Relaxed structures from a DFT study of interstitial H in amorphous In-Ga-Zn oxide (In:Ga:Zn = 3:2:1)

They can include metastable forms and reference structures, such as a clean host or a free molecule. Learned potentials proposed many of the starting structures, and made any amorphous part.

A periodic cell (Ga24HIn36O102Zn12, charge +1), relaxed in r2SCAN:
175
Lattice="12.9798 0 0 0 12.9798 0 0 0 12.9798" pbc="T T T"
O 2.331 3.288 0.021
O 1.835 6.69 0.126
O 3.642 11.203 0.124
O 4.466 4.968 0.277
In 8.062 3.293 0.533
Ga 10.033 1.103 0.554
O 0.488 9.228 0.578
In 4.541 2.928 0.747
In 10.917 5.073 0.696
In 8.139 7.528 0.667
O 8.186 1.104 0.77
O 4.266 8.55 0.837
Ga 0.93 3.737 1.145
O 8.899 5.442 1.096
Zn 4.048 12.968 1.083
O 10.175 2.857 1.24
O 12.028 6.826 1.199
O 11.152 12.789 1.185
In 9.897 10.851 1.316
In 0.245 0.412 1.532
Ga 5.69 5.746 1.504
Zn 2.852 7.463 1.591
Ga 4.618 10.151 1.643
O 9.383 8.695 1.847
O 0.802 11.424 1.863
O 6.714 4.127 2.027
O 5.354 11.845 2.05
O 2.422 0.466 2.105
O 5.401 1.479 2.132
O 0.097 2.369 2.072
In 7.076 0.148 2.315
O 1.522 4.886 2.508
O 4.261 6.316 2.616
O 6.939 6.804 2.59
In 0.059 9.477 2.646
O 8.416 11.556 2.606
O 3.951 3.478 2.742
O 11.448 4.807 2.885
O 3.187 10.392 2.933
O 11.172 10.447 2.892
In 0.028 6.278 3.035
O 1.537 7.863 2.981
O 5.809 9.546 3.126
In 11.319 2.769 3.157
In 8.19 5.188 3.259
Ga 3.179 4.998 3.368
In 3.386 1.64 3.523
Zn 6.125 2.844 3.545
Ga 10.086 8.195 3.517
Ga 1.802 11.856 3.462
O 10.437 0.92 3.807
O 0.182 0.081 3.916
In 5.589 7.64 3.936
O 11.91 7.992 3.857
In 7.6 10.242 4.032
O 7.482 1.345 4.127
In 4.648 11.353 4.163
In 11.32 12.011 4.183
O 9.47 6.529 4.266
O 9.352 3.626 4.369
O 0.907 10.448 4.389
In 2.465 9.044 4.632
O 3.067 12.748 4.603
Ga 9.133 1.763 4.756
Zn 10.888 5.217 4.835
O 9.176 9.198 4.787
O 6.503 11.841 4.825
O 6.675 4.354 4.854
O 3.849 7.541 4.921
O 4.898 1.895 4.989
O 1.957 2.387 4.985
Ga 0.454 1.361 5.206
O 3.175 4.856 5.218
O 12.88 5.637 5.18
O 12.182 2.712 5.29
O 6.573 8.434 5.636
Zn 12.642 7.575 5.714
O 3.928 10.244 5.763
In 6.382 0.573 5.998
In 1.188 4.162 6.008
Zn 8.439 7.775 6.015
In 5.011 3.709 6.164
O 1.45 8.025 6.231
O 11.134 11.489 6.162
Zn 3.082 1.089 6.305
In 8.267 4.106 6.379
O 9.446 1.877 6.583
In 3.367 6.588 6.644
O 10.456 4.73 6.773
O 11.017 7.763 6.773
O 1.02 0.609 6.852
O 6.703 2.418 6.947
O 7.946 6.115 6.916
O 4.521 0.004 7.223
Ga 5.78 8.706 7.278
Ga 4.257 11.154 7.305
O 7.838 12.571 7.279
O 3.619 2.712 7.388
In 11.278 2.83 7.375
In 10.641 9.759 7.509
In 12.571 12.188 7.531
O 5.047 5.312 7.599
Zn 1.519 9.297 7.618
O 8.566 9.313 7.594
O 2.001 5.399 7.659
O 0.371 3.16 7.823
Ga 10.733 6.258 7.788
O 4.043 8.207 7.799
Ga 9.508 0.29 7.888
O 5.914 10.476 7.853
O 12.743 10.18 8.109
O 11.346 0.819 8.186
O 2.714 10.726 8.237
Ga 7.77 10.953 8.207
Ga 6.7 5.892 8.326
O 7.918 3.998 8.538
O 9.798 11.523 8.64
Ga 7.221 2.285 8.726
O 6.517 7.742 8.679
Ga 0.88 1.657 8.789
Zn 4.285 1.061 8.917
In 2.998 3.991 8.916
Zn 0.933 6.379 9.034
O 12.028 6.076 9.11
O 9.537 6.61 9.195
O 8.693 1.269 9.296
O 1.53 8.185 9.305
O 0.726 12.768 9.35
O 10.745 3.38 9.522
O 2.581 1.906 9.575
In 8.315 8.309 9.557
O 5.871 1.684 9.748
O 10.681 8.958 9.674
Ga 2.188 11.677 9.701
In 3.552 8.404 9.812
O 7.846 10.327 10.063
In 9.024 4.817 10.207
O 7.128 5.778 10.212
In 12.838 9.51 10.195
O 1.384 4.916 10.329
O 3.716 12.476 10.278
Ga 9.796 2.083 10.503
Ga 10.94 7.139 10.527
Zn 10.042 10.863 10.505
O 0.171 2.099 10.58
O 4.032 4.19 10.645
In 12.401 4.187 10.713
O 1.681 10.409 10.926
O 4.764 9.607 10.977
In 12.371 0.143 11.098
O 11.866 11.157 11.092
O 4.241 6.982 11.198
O 12.491 7.772 11.311
O 8.816 3.245 11.536
In 5.737 5.009 11.468
O 10.708 5.481 11.464
Ga 4.58 11.374 11.479
Zn 5.967 1.213 11.608
In 2.247 1.679 11.64
O 10.561 0.977 11.714
O 9.205 7.888 11.664
In 2.76 5.327 11.918
H 9.478 8.796 11.897
Ga 7.414 10.706 11.861
O 6.227 12.138 11.862
Ga 5.274 8.193 12.291
O 6.255 3.062 12.401
O 9.199 10.838 12.354
O 1.016 0.097 12.481
O 4.125 1.206 12.506
O 6.824 9.212 12.779
O 12.671 4.241 12.864
O 6.388 6.614 12.912
Ga 0.209 7.518 12.966
In 1.557 10.9 12.951

A periodic cell (Ga24HIn36O102Zn12, charge +1), relaxed in HSE06:
175
Lattice="12.9798 0 0 0 12.9798 0 0 0 12.9798" pbc="T T T"
O 2.313 3.294 0.007
O 1.836 6.709 0.097
O 3.635 11.211 0.137
O 4.463 4.962 0.275
Ga 10.035 1.118 0.544
In 8.062 3.303 0.52
In 8.139 7.523 0.649
O 0.482 9.239 0.589
In 10.916 5.074 0.701
O 8.188 1.123 0.761
In 4.55 2.932 0.753
O 4.27 8.566 0.852
Ga 0.921 3.73 1.149
O 8.903 5.445 1.091
Zn 4.042 12.973 1.1
O 10.166 2.861 1.243
O 12.044 6.807 1.186
O 11.154 12.804 1.169
In 9.895 10.863 1.312
In 0.243 0.409 1.541
Ga 5.689 5.743 1.51
Zn 2.848 7.459 1.588
Ga 4.605 10.162 1.665
O 9.384 8.69 1.821
O 0.81 11.434 1.863
O 6.724 4.125 2.027
O 2.422 0.474 2.126
O 5.409 1.487 2.129
O 0.093 2.359 2.07
O 5.353 11.848 2.072
In 7.071 0.165 2.283
O 1.522 4.894 2.493
O 4.254 6.304 2.614
O 6.922 6.792 2.612
In 0.05 9.485 2.649
O 8.389 11.565 2.561
O 3.929 3.462 2.733
O 11.472 4.791 2.874
O 11.175 10.482 2.877
In 0.029 6.282 3.025
O 1.524 7.872 2.975
O 3.19 10.4 2.952
In 11.319 2.761 3.149
O 5.801 9.544 3.146
In 8.182 5.183 3.257
Ga 3.175 4.987 3.364
In 3.384 1.643 3.54
Ga 10.063 8.171 3.494
Ga 1.81 11.861 3.465
Zn 6.142 2.829 3.555
O 10.453 0.914 3.819
O 11.892 7.995 3.831
O 0.194 0.086 3.93
In 5.575 7.643 3.946
In 7.593 10.271 3.981
O 7.491 1.313 4.125
O 9.481 6.504 4.229
In 4.642 11.345 4.188
In 11.352 12.013 4.192
O 9.356 3.615 4.354
O 0.907 10.447 4.37
In 2.447 9.041 4.641
O 3.077 12.751 4.603
Ga 9.137 1.757 4.748
O 9.116 9.176 4.73
Zn 10.897 5.202 4.818
O 6.703 4.325 4.866
O 3.826 7.538 4.913
O 6.49 11.812 4.859
O 4.901 1.899 4.995
O 1.963 2.388 5.009
Ga 0.459 1.365 5.221
O 3.176 4.848 5.213
O 12.894 5.641 5.165
O 12.186 2.71 5.288
Zn 12.632 7.582 5.697
O 6.532 8.365 5.672
O 3.896 10.25 5.774
In 6.384 0.563 5.997
In 1.198 4.177 6.003
Zn 8.416 7.792 6.014
In 5.035 3.692 6.184
O 1.433 8.048 6.236
O 11.176 11.461 6.154
Zn 3.087 1.092 6.316
In 8.289 4.1 6.374
O 9.448 1.886 6.573
In 3.408 6.573 6.64
O 10.478 4.729 6.766
O 11.007 7.779 6.766
O 1.012 0.599 6.859
O 8.002 6.105 6.92
O 6.701 2.395 6.951
O 4.52 12.972 7.228
Ga 5.79 8.686 7.318
Ga 4.256 11.143 7.316
O 7.839 12.579 7.283
O 3.646 2.714 7.423
In 11.289 2.835 7.363
O 5.105 5.337 7.533
In 10.653 9.765 7.519
In 12.565 12.19 7.542
Zn 1.514 9.291 7.648
O 8.58 9.334 7.579
O 2.025 5.404 7.658
O 0.388 3.151 7.81
Ga 10.711 6.269 7.773
O 4.063 8.17 7.831
Ga 9.508 0.302 7.886
O 5.916 10.465 7.853
O 11.348 0.83 8.15
O 12.739 10.191 8.138
Ga 7.772 10.959 8.194
Ga 6.736 5.893 8.313
O 2.727 10.714 8.267
O 7.957 3.975 8.513
O 9.808 11.533 8.62
Ga 7.233 2.28 8.721
O 6.574 7.736 8.698
Ga 0.866 1.649 8.798
Zn 4.291 1.078 8.917
In 2.942 3.97 8.929
Zn 0.929 6.38 9.029
O 12.019 6.122 9.086
O 9.532 6.602 9.199
O 8.705 1.271 9.298
O 1.537 8.186 9.336
O 0.719 12.768 9.355
O 10.763 3.38 9.523
In 8.365 8.338 9.542
O 2.566 1.903 9.593
O 5.886 1.682 9.746
O 10.659 8.959 9.667
Ga 2.182 11.678 9.712
In 3.55 8.386 9.826
O 7.859 10.343 10.053
In 9.026 4.812 10.198
O 7.11 5.703 10.192
In 12.822 9.531 10.211
O 1.355 4.913 10.336
O 3.698 12.481 10.3
Ga 9.804 2.092 10.498
Ga 10.956 7.123 10.506
Zn 10.024 10.883 10.499
O 0.163 2.09 10.582
O 4.009 4.236 10.619
In 12.395 4.166 10.74
O 1.642 10.439 10.947
O 4.728 9.609 10.989
In 12.377 0.144 11.118
O 11.845 11.177 11.075
O 4.247 6.989 11.214
O 12.465 7.808 11.321
O 8.826 3.253 11.532
In 5.716 5.018 11.468
O 10.721 5.474 11.451
Ga 4.568 11.374 11.488
Zn 5.957 1.222 11.606
O 10.573 0.994 11.709
In 2.245 1.674 11.653
O 9.197 7.881 11.657
In 2.748 5.32 11.921
H 9.49 8.776 11.891
Ga 7.413 10.701 11.854
O 6.218 12.124 11.861
Ga 5.267 8.2 12.303
O 6.253 3.079 12.404
O 9.188 10.852 12.362
O 1.012 0.11 12.494
O 4.119 1.223 12.523
O 6.829 9.199 12.753
O 12.651 4.219 12.875
O 6.385 6.611 12.926
Ga 0.207 7.534 12.964
In 1.561 10.902 12.965

A periodic cell (Ga24HIn36O102Zn12, charge -1), relaxed in r2SCAN:
175
Lattice="12.9798 0 0 0 12.9798 0 0 0 12.9798" pbc="T T T"
O 2.359 3.339 0.009
Ga 0.209 7.556 0.003
In 1.565 10.919 0.025
O 1.873 6.807 0.084
O 3.64 11.225 0.149
O 4.483 5.014 0.303
Ga 10.057 1.131 0.548
In 8.079 3.346 0.505
In 8.242 7.585 0.517
O 0.395 9.296 0.598
O 8.208 1.176 0.735
In 4.522 2.96 0.742
In 10.945 5.051 0.674
O 4.313 8.581 0.851
Zn 3.988 0.027 1.079
Ga 0.947 3.725 1.144
O 8.926 5.464 1.07
O 11.215 12.825 1.12
O 10.197 2.904 1.197
O 12.053 6.811 1.198
In 9.945 10.848 1.248
Ga 5.718 5.807 1.523
In 0.27 0.42 1.611
Zn 2.882 7.504 1.597
Ga 4.663 10.157 1.699
O 9.465 8.685 1.794
O 2.416 0.837 1.885
O 6.738 4.165 2.016
O 0.935 11.461 1.982
O 5.415 1.533 2.091
O 0.079 2.398 2.092
O 5.269 11.905 2.095
In 7.042 0.194 2.207
O 8.278 11.527 2.309
O 1.556 4.899 2.486
O 4.268 6.374 2.617
O 6.957 6.827 2.616
In 0.013 9.484 2.687
O 4.02 3.526 2.782
O 11.445 4.829 2.893
O 11.183 10.533 2.867
In 0.038 6.269 3.038
O 1.521 7.855 2.964
O 3.22 10.262 2.98
In 11.31 2.808 3.157
In 8.212 5.206 3.217
O 5.909 9.627 3.166
Ga 3.21 5.042 3.367
In 3.332 1.686 3.503
Zn 6.099 2.866 3.523
Ga 10.052 8.146 3.492
O 10.404 1.018 3.7
Ga 1.614 11.776 3.717
O 11.888 7.984 3.858
O 0.059 0.001 4.026
In 5.67 7.726 3.964
In 7.745 10.469 4.035
O 7.437 1.335 4.093
O 9.495 6.49 4.247
In 4.607 11.343 4.175
In 10.958 12.002 4.309
O 9.307 3.641 4.375
O 0.874 10.293 4.5
O 2.983 12.748 4.5
In 2.503 8.964 4.628
Ga 9.091 1.762 4.718
O 9.108 9.116 4.745
H 9.169 11.876 4.778
O 6.633 4.336 4.86
Zn 10.901 5.224 4.861
O 3.918 7.512 4.94
O 6.425 11.835 4.9
O 4.827 1.851 5.001
O 1.911 2.368 4.991
Ga 0.406 1.334 5.248
O 3.164 4.852 5.213
O 12.899 5.632 5.179
O 12.163 2.71 5.315
Zn 12.665 7.584 5.712
O 6.534 8.422 5.735
O 3.84 10.286 5.794
In 6.374 0.575 6.004
In 1.193 4.151 6.037
Zn 8.4 7.835 6.09
In 5 3.698 6.154
O 11.322 11.3 6.236
Zn 3.079 1.121 6.304
O 1.49 7.974 6.256
In 8.265 4.137 6.352
O 9.435 1.836 6.548
In 3.398 6.569 6.66
O 10.445 4.731 6.772
O 11.101 7.75 6.839
O 1.056 0.586 6.872
O 6.681 2.412 6.94
O 7.923 6.131 6.915
O 4.476 0.003 7.235
Ga 4.249 11.15 7.339
O 7.802 12.571 7.333
O 3.604 2.733 7.39
In 11.262 2.825 7.378
Ga 5.759 8.702 7.354
O 5.05 5.298 7.611
Zn 1.536 9.257 7.645
In 10.681 9.728 7.599
In 12.622 12.155 7.575
O 2.04 5.371 7.664
O 8.584 9.288 7.655
O 0.373 3.122 7.826
Ga 10.835 6.228 7.84
O 4.023 8.193 7.842
Ga 9.499 0.275 7.892
O 5.899 10.478 7.894
O 11.346 0.796 8.14
O 12.82 10.155 8.213
Ga 7.783 10.943 8.246
Ga 6.698 5.894 8.326
O 2.742 10.676 8.314
O 7.943 3.99 8.502
Ga 7.227 2.29 8.711
O 6.501 7.734 8.738
O 9.789 11.521 8.667
Ga 0.899 1.657 8.823
Zn 4.279 1.035 8.946
In 3.04 3.996 8.949
O 12.162 5.8 9.014
Zn 0.972 6.366 9.032
O 9.63 6.634 9.202
O 8.692 1.273 9.29
O 1.537 8.158 9.357
O 0.74 12.768 9.391
O 10.742 3.363 9.507
O 2.599 1.915 9.605
O 5.874 1.693 9.735
In 8.276 8.294 9.663
O 10.701 9.005 9.727
Ga 2.18 11.649 9.75
In 3.543 8.437 9.856
O 7.81 10.345 10.084
In 9.061 4.844 10.169
O 7.143 5.747 10.187
O 1.452 4.915 10.348
In 12.843 9.484 10.253
O 3.708 12.47 10.296
Ga 9.783 2.099 10.496
O 0.182 2.104 10.604
Zn 10.046 10.825 10.556
O 4.078 4.224 10.665
In 12.42 4.243 10.652
Ga 10.726 7.273 10.786
O 4.772 9.639 10.999
O 1.699 10.378 10.985
O 11.887 11.154 11.137
In 12.365 0.144 11.15
O 4.277 7.014 11.218
O 12.447 7.725 11.326
O 8.786 3.274 11.492
In 5.766 5.056 11.495
O 10.732 5.466 11.469
Ga 4.59 11.402 11.515
Zn 5.971 1.26 11.605
O 9.103 7.798 11.582
O 10.567 1.02 11.705
In 2.232 1.685 11.679
In 2.784 5.365 11.936
Ga 7.445 10.767 11.882
O 6.224 12.183 11.893
Ga 5.313 8.235 12.304
O 9.194 11.092 12.337
O 6.253 3.101 12.408
O 1.015 0.075 12.512
O 4.139 1.236 12.474
O 12.717 4.254 12.844
O 6.851 9.268 12.783
O 6.416 6.657 12.921

A periodic cell (Ga24HIn36O102Zn12, charge -1), relaxed in HSE06:
175
Lattice="12.9798 0 0 0 12.9798 0 0 0 12.9798" pbc="T T T"
O 2.349 3.34 0.003
Ga 0.214 7.566 0.004
In 1.567 10.927 0.036
O 1.874 6.805 0.068
O 3.631 11.236 0.16
O 4.488 5.004 0.301
Ga 10.062 1.144 0.541
In 8.08 3.345 0.497
In 8.257 7.578 0.474
O 0.416 9.297 0.613
O 8.216 1.185 0.742
In 4.529 2.96 0.748
In 10.945 5.05 0.673
O 4.316 8.598 0.864
Zn 3.986 0.034 1.097
Ga 0.938 3.725 1.14
O 8.933 5.472 1.066
O 11.214 12.841 1.118
O 10.189 2.911 1.198
O 12.068 6.793 1.187
In 9.925 10.853 1.252
Ga 5.718 5.799 1.537
In 0.267 0.42 1.614
Zn 2.878 7.499 1.594
Ga 4.652 10.165 1.725
O 9.457 8.676 1.768
O 2.414 0.836 1.912
O 6.756 4.159 2.017
O 0.935 11.473 1.978
O 5.424 1.535 2.084
O 0.072 2.391 2.077
O 5.271 11.905 2.113
In 7.041 0.204 2.199
O 8.265 11.535 2.307
O 1.55 4.896 2.48
O 4.251 6.36 2.609
O 6.926 6.796 2.665
In 0.006 9.487 2.687
O 4.012 3.514 2.779
O 11.184 10.55 2.846
O 11.462 4.814 2.886
In 0.038 6.269 3.029
O 1.51 7.857 2.965
O 3.22 10.27 3
In 11.316 2.801 3.149
In 8.217 5.205 3.209
O 5.9 9.623 3.185
Ga 3.202 5.031 3.364
In 3.321 1.691 3.519
Zn 6.104 2.858 3.53
Ga 10.034 8.134 3.468
O 10.418 1.026 3.719
Ga 1.613 11.782 3.714
O 11.874 7.986 3.835
O 0.063 0.003 4.034
In 5.655 7.729 3.98
In 7.729 10.482 4.016
O 7.443 1.317 4.093
O 9.505 6.477 4.22
In 4.598 11.345 4.194
In 10.966 11.997 4.309
O 9.3 3.646 4.373
O 0.875 10.291 4.476
O 2.982 12.747 4.497
In 2.492 8.965 4.633
Ga 9.092 1.768 4.714
O 9.057 9.099 4.697
H 9.183 11.88 4.774
O 6.638 4.301 4.882
Zn 10.908 5.217 4.852
O 3.898 7.511 4.934
O 6.415 11.822 4.916
O 4.82 1.846 5.007
O 1.91 2.371 5.005
O 3.159 4.849 5.21
O 12.912 5.635 5.166
Ga 0.406 1.336 5.256
O 12.167 2.711 5.312
Zn 12.668 7.59 5.694
O 6.504 8.37 5.764
O 3.823 10.291 5.801
In 6.372 0.569 6.001
In 1.2 4.162 6.034
Zn 8.382 7.839 6.085
In 5.013 3.684 6.171
O 11.354 11.28 6.224
Zn 3.082 1.124 6.313
O 1.487 7.994 6.262
In 8.276 4.132 6.35
O 9.425 1.859 6.543
In 3.42 6.563 6.656
O 10.47 4.735 6.771
O 11.12 7.758 6.849
O 1.047 0.581 6.872
O 7.948 6.117 6.916
O 6.667 2.386 6.951
O 4.471 12.973 7.243
Ga 4.249 11.141 7.347
O 7.804 12.576 7.327
O 3.617 2.738 7.412
In 11.266 2.827 7.366
Ga 5.77 8.69 7.387
O 5.077 5.313 7.573
O 8.601 9.303 7.634
In 10.695 9.734 7.596
In 12.614 12.163 7.576
O 2.057 5.374 7.665
Zn 1.532 9.255 7.671
O 0.378 3.117 7.812
Ga 10.845 6.231 7.84
Ga 9.495 0.286 7.885
O 4.045 8.161 7.87
O 5.904 10.471 7.891
O 11.34 0.802 8.097
O 12.82 10.173 8.233
Ga 7.793 10.948 8.229
Ga 6.713 5.895 8.317
O 2.753 10.669 8.335
O 7.973 3.965 8.484
O 9.795 11.528 8.642
Ga 7.237 2.28 8.708
Ga 0.895 1.662 8.83
O 6.552 7.73 8.751
Zn 4.283 1.04 8.951
In 3.017 3.989 8.957
O 12.157 5.834 9.041
Zn 0.98 6.366 9.038
O 9.631 6.621 9.197
O 8.703 1.271 9.292
O 1.547 8.162 9.383
O 0.735 12.778 9.387
O 10.756 3.362 9.506
O 2.593 1.922 9.62
In 8.327 8.317 9.639
O 5.886 1.687 9.736
O 10.689 9.005 9.712
Ga 2.17 11.652 9.752
In 3.547 8.418 9.868
O 7.829 10.355 10.067
In 9.059 4.838 10.158
O 7.127 5.682 10.169
In 12.824 9.507 10.262
O 3.69 12.474 10.312
O 1.445 4.909 10.356
Ga 9.79 2.107 10.493
Zn 10.034 10.842 10.545
O 0.18 2.104 10.602
O 4.072 4.267 10.645
In 12.416 4.244 10.659
Ga 10.739 7.254 10.77
O 4.737 9.64 11.012
O 1.656 10.413 11
O 11.868 11.182 11.111
In 12.373 0.154 11.16
O 4.286 7.021 11.235
O 12.429 7.767 11.342
O 8.796 3.281 11.49
In 5.758 5.06 11.502
O 10.733 5.46 11.465
Ga 4.573 11.401 11.523
Zn 5.958 1.265 11.604
O 9.109 7.78 11.553
O 10.579 1.034 11.702
In 2.231 1.686 11.686
In 2.784 5.357 11.94
Ga 7.441 10.761 11.865
O 6.214 12.166 11.887
Ga 5.308 8.239 12.317
O 9.183 11.078 12.343
O 6.254 3.111 12.412
O 1.012 0.092 12.519
O 4.131 1.251 12.487
O 6.863 9.246 12.743
O 12.703 4.242 12.843
O 6.418 6.652 12.944

A periodic cell (Ga24HIn36O102Zn12, charge -1), relaxed in r2SCAN:
175
Lattice="12.9798 0 0 0 12.9798 0 0 0 12.9798" pbc="T T T"
O 2.363 3.317 0.03
In 1.549 10.912 -0.001
O 1.873 6.774 0.096
O 3.633 11.216 0.143
O 4.487 5.012 0.298
Ga 10.039 1.132 0.54
In 8.082 3.359 0.509
In 8.238 7.583 0.524
O 0.416 9.26 0.578
O 8.193 1.19 0.732
In 10.942 5.048 0.677
In 4.546 2.966 0.752
O 4.313 8.58 0.875
Zn 3.986 0.007 1.09
Ga 0.947 3.75 1.14
O 8.917 5.45 1.077
O 11.175 12.815 1.125
O 10.209 2.897 1.198
O 12.042 6.809 1.196
In 9.948 10.843 1.243
Ga 5.716 5.808 1.526
In 0.215 0.398 1.61
Zn 2.876 7.495 1.604
Ga 4.669 10.173 1.693
O 9.457 8.683 1.797
O 0.84 11.42 1.909
O 6.721 4.158 2.025
O 2.393 0.512 2.126
O 5.397 1.526 2.116
O 0.128 2.386 2.078
O 5.3 11.905 2.082
In 7.048 0.199 2.214
O 8.274 11.524 2.283
O 1.541 4.92 2.486
O 4.266 6.353 2.618
O 6.95 6.83 2.621
In 0.026 9.507 2.681
O 3.949 3.494 2.755
O 11.468 4.82 2.883
O 11.165 10.507 2.873
In 0.035 6.293 3.04
O 1.527 7.881 2.967
O 3.215 10.363 2.963
In 11.349 2.803 3.148
In 8.2 5.209 3.238
O 5.897 9.636 3.184
Ga 3.196 5.029 3.364
In 3.379 1.653 3.538
Zn 6.132 2.86 3.543
Ga 10.061 8.153 3.494
Ga 1.757 11.844 3.547
O 10.438 1.025 3.704
O 11.898 8 3.865
O 0.083 0.017 3.978
In 5.654 7.728 3.967
In 7.778 10.479 4.016
O 7.472 1.348 4.083
O 9.513 6.488 4.234
In 4.654 11.342 4.195
In 11.02 12.004 4.3
O 9.327 3.65 4.382
O 0.932 10.399 4.431
In 2.487 9.024 4.635
O 3.051 12.742 4.617
Ga 9.124 1.77 4.715
O 9.098 9.104 4.748
H 9.216 11.869 4.742
O 6.658 4.354 4.866
Zn 10.905 5.213 4.854
O 3.877 7.534 4.907
O 6.477 11.862 4.881
O 4.893 1.891 4.994
O 1.935 2.364 4.993
Ga 0.431 1.322 5.222
O 3.172 4.852 5.21
O 12.9 5.638 5.178
O 12.198 2.716 5.312
Zn 12.66 7.584 5.718
O 6.52 8.376 5.748
O 3.919 10.245 5.801
In 6.402 0.588 6.01
In 1.189 4.144 6.026
Zn 8.395 7.835 6.101
In 5.012 3.709 6.162
O 11.33 11.298 6.238
Zn 3.074 1.089 6.323
O 1.479 8.006 6.25
In 8.281 4.132 6.367
O 9.451 1.839 6.549
In 3.383 6.586 6.634
O 10.454 4.729 6.774
O 11.1 7.754 6.848
O 1.052 0.598 6.875
O 7.944 6.128 6.934
O 6.7 2.422 6.954
O 4.518 0.012 7.242
Ga 4.265 11.163 7.332
O 7.819 12.569 7.336
O 3.622 2.72 7.391
In 11.276 2.824 7.376
Ga 5.743 8.708 7.353
O 5.049 5.31 7.605
In 10.685 9.73 7.61
In 12.634 12.153 7.57
O 2.042 5.377 7.651
Zn 1.541 9.265 7.657
O 8.588 9.288 7.661
O 0.382 3.136 7.83
Ga 10.833 6.228 7.843
O 4.009 8.192 7.843
Ga 9.512 0.274 7.899
O 5.906 10.479 7.899
O 11.358 0.796 8.144
O 12.82 10.158 8.226
Ga 6.697 5.904 8.325
O 2.731 10.716 8.274
Ga 7.787 10.943 8.252
O 7.953 3.99 8.518
Ga 7.235 2.292 8.728
O 6.491 7.741 8.741
O 9.799 11.52 8.679
Ga 0.898 1.659 8.813
Zn 4.293 1.052 8.942
In 3.04 3.999 8.935
O 12.166 5.796 9.009
Zn 0.974 6.367 9.025
O 9.635 6.642 9.211
O 8.701 1.271 9.295
O 1.543 8.158 9.36
O 0.743 12.774 9.392
O 10.746 3.366 9.507
O 2.602 1.917 9.596
In 8.269 8.295 9.668
O 10.705 9.014 9.743
Ga 2.19 11.66 9.735
O 5.881 1.697 9.754
In 3.551 8.413 9.862
O 7.802 10.343 10.087
In 9.062 4.849 10.175
O 7.142 5.755 10.188
O 1.459 4.914 10.342
In 12.846 9.482 10.263
O 3.715 12.477 10.296
Ga 9.79 2.104 10.497
O 0.185 2.112 10.596
In 12.421 4.25 10.644
Zn 10.061 10.83 10.567
O 4.079 4.213 10.659
Ga 10.723 7.279 10.794
O 4.767 9.629 11.004
O 1.71 10.385 10.964
In 12.375 0.152 11.148
O 4.279 7.004 11.231
O 11.906 11.157 11.165
O 12.455 7.707 11.315
O 8.79 3.276 11.497
In 5.764 5.054 11.49
O 10.728 5.468 11.474
Ga 4.585 11.395 11.512
Zn 5.968 1.247 11.622
O 9.097 7.8 11.588
O 10.573 1.021 11.705
In 2.231 1.699 11.661
In 2.788 5.351 11.934
Ga 7.444 10.767 11.885
O 6.217 12.181 11.894
Ga 5.309 8.235 12.319
O 9.194 11.092 12.333
O 6.255 3.096 12.408
O 1.021 0.109 12.527
O 4.118 1.229 12.516
O 12.719 4.262 12.837
O 6.844 9.273 12.794
O 6.416 6.657 12.926
Ga 0.211 7.531 12.976
